Relaxed structures: Fm-3m Rh(110) on Pnnm InS(010)

5 cells of Rh(110) on 3 of InS(010), with [001] along [001]; the film is strained by +4.2% and +0.4% in the plane and −1.2% along its normal. The learned potential PET-MAD placed the film on the substrate, for up to three pairs of terminations. DFT then relaxed up to 6 Å on each side of the interface, with the rest of the substrate held and the rest of the film rigid, and the same atoms of each slab alone.

The interface (In30Rh45S30), relaxed in r2SCAN+rVV10:
105
Lattice="3.9544 0 0 0 13.463 0 0 0 50.4" pbc="T T F"
S 1.962 1.839 6.58
S 1.962 6.327 6.58
S 1.962 10.815 6.58
In 3.935 0.786 7.564
In 3.935 5.273 7.564
In 3.935 9.761 7.564
In 0.001 3.924 9.991
In 0.001 8.412 9.991
In 0.001 12.9 9.991
S 1.977 2.329 10.326
S 1.977 6.816 10.326
S 1.977 11.304 10.326
S 0 0.085 12.423
S 0 4.572 12.423
S 0 9.06 12.423
In 1.977 1.684 12.784
In 1.977 6.171 12.784
In 1.977 10.659 12.784
In 1.977 2.804 15.334
In 1.977 7.292 15.334
In 1.977 11.779 15.334
S 0 4.403 15.695
S 0 8.891 15.695
S 0 13.378 15.695
S 1.977 2.159 17.773
S 1.977 6.647 17.773
S 1.977 11.135 17.773
In 0 0.56 18.134
In 0 5.048 18.134
In 0 9.535 18.134
In 0 3.928 20.684
In 0 8.415 20.684
In 0 12.903 20.684
S 1.977 2.328 21.044
S 1.977 6.816 21.044
S 1.977 11.304 21.044
S 0 0.085 23.123
S 0 4.572 23.123
S 0 9.06 23.123
In 1.977 1.684 23.484
In 1.977 6.171 23.484
In 1.977 10.659 23.484
In 1.977 2.804 26.034
In 1.977 7.292 26.034
In 1.977 11.779 26.034
S 0 4.403 26.394
S 0 8.891 26.394
S 0 13.378 26.394
S 1.976 2.122 28.452
S 1.977 6.735 28.464
S 1.977 11.104 28.479
In 0 5.126 28.727
In 3.954 0.519 28.898
In 3.954 9.471 28.924
In 3.952 4.403 31.34
S 1.975 2.752 31.562
S 1.975 6.201 31.611
S 1.974 11.261 31.644
In 3.952 0.125 31.787
In 3.953 8.806 31.796
Rh 1.975 4.506 33.266
Rh 1.975 9.916 33.419
Rh 1.975 12.597 33.429
Rh 1.975 1.749 33.498
Rh 1.975 7.294 33.481
Rh 3.952 3.157 34.724
Rh 3.952 5.878 34.731
Rh 3.952 8.577 34.742
Rh 3.952 0.462 34.751
Rh 3.952 11.25 34.768
Rh 1.975 1.835 36.042
Rh 1.975 4.519 35.961
Rh 1.975 7.204 36.035
Rh 1.975 9.908 36.035
Rh 1.975 12.592 36.039
Rh 3.953 0.483 37.381
Rh 3.953 3.176 37.365
Rh 3.953 5.866 37.365
Rh 3.953 8.558 37.378
Rh 3.953 11.251 37.384
Rh 1.975 1.827 38.691
Rh 1.975 4.52 38.691
Rh 1.975 7.212 38.691
Rh 1.975 9.905 38.691
Rh 1.975 12.598 38.691
Rh 3.952 0.48 39.972
Rh 3.952 3.173 39.972
Rh 3.952 5.866 39.972
Rh 3.952 8.558 39.972
Rh 3.952 11.251 39.972
Rh 1.982 1.829 41.325
Rh 1.982 4.522 41.325
Rh 1.982 7.214 41.325
Rh 1.982 9.907 41.325
Rh 1.982 12.599 41.325
Rh 0.002 0.478 42.677
Rh 0.002 3.171 42.677
Rh 0.002 5.863 42.677
Rh 0.002 8.556 42.677
Rh 0.002 11.249 42.677
Rh 1.98 1.823 43.833
Rh 1.98 4.515 43.833
Rh 1.98 7.208 43.833
Rh 1.98 9.901 43.833
Rh 1.98 12.593 43.833

The strained slab of Fm-3m Rh(110) alone (Rh45), relaxed in r2SCAN+rVV10:
45
Lattice="3.9544 0 0 0 13.463 0 0 0 24" pbc="T T F"
Rh 1.973 1.847 6.87
Rh 1.973 4.54 6.87
Rh 1.973 7.232 6.87
Rh 1.973 9.925 6.87
Rh 1.973 12.617 6.87
Rh 3.95 0.501 8.023
Rh 3.95 3.193 8.023
Rh 3.95 5.886 8.023
Rh 3.95 8.578 8.023
Rh 3.95 11.271 8.023
Rh 1.972 1.847 9.379
Rh 1.972 4.54 9.379
Rh 1.972 7.232 9.379
Rh 1.972 9.925 9.379
Rh 1.972 12.617 9.379
Rh 3.95 0.501 10.704
Rh 3.95 3.193 10.704
Rh 3.95 5.886 10.704
Rh 3.95 8.579 10.704
Rh 3.95 11.271 10.704
Rh 1.971 1.847 12.01
Rh 1.971 4.54 12.01
Rh 1.971 7.232 12.01
Rh 1.971 9.925 12.01
Rh 1.971 12.618 12.01
Rh 3.948 0.501 13.291
Rh 3.948 3.193 13.291
Rh 3.948 5.886 13.291
Rh 3.948 8.578 13.291
Rh 3.948 11.271 13.291
Rh 1.978 1.849 14.644
Rh 1.978 4.542 14.644
Rh 1.978 7.234 14.644
Rh 1.978 9.927 14.644
Rh 1.978 12.619 14.644
Rh 3.953 0.498 15.997
Rh 3.953 3.191 15.997
Rh 3.953 5.884 15.997
Rh 3.953 8.576 15.997
Rh 3.953 11.269 15.997
Rh 1.977 1.843 17.152
Rh 1.977 4.536 17.152
Rh 1.977 7.228 17.152
Rh 1.977 9.921 17.152
Rh 1.977 12.613 17.152
